Relaxed crystal structures

Gd3MoO7 (P212121), relaxed in r2SCAN+U:
{"group": "P2_12_12_1", "cell": {"a": 7.489, "b": 7.473, "c": 10.569}, "sites": [["Gd", "4a", 0.038, 0.0134, 0.2443], ["Gd", "4a", 0.1987, 0.2535, 0.5173], ["Gd", "4a", 0.217, 0.2444, 0.9673], ["Mo", "4a", 0.004, 0.5, 0.7495], ["O", "4a", 0.0006, 0.7674, 0.3826], ["O", "4a", 0.038, 0.7483, 0.116], ["O", "4a", 0.0892, 0.2539, 0.7432], ["O", "4a", 0.1244, 0.5535, 0.6023], ["O", "4a", 0.1799, 0.9626, 0.6246], ["O", "4a", 0.1977, 0.5323, 0.8724], ["O", "4a", 0.2169, 0.961, 0.8725]]}

Na3MoO4 (P2/c), relaxed in r2SCAN+U:
{"group": "P2/c", "cell": {"a": 5.711, "b": 6.519, "c": 5.411, "beta": 110.09}, "sites": [["Na", "2e", 0, 0.1205, 0.25], ["Na", "2e", 0, 0.6226, 0.25], ["Na", "2f", 0.5, 0.8759, 0.25], ["Mo", "2f", 0.5, 0.361, 0.25], ["O", "4g", 0.2792, 0.1622, 0.0444], ["O", "4g", 0.3037, 0.4033, 0.4957]]}
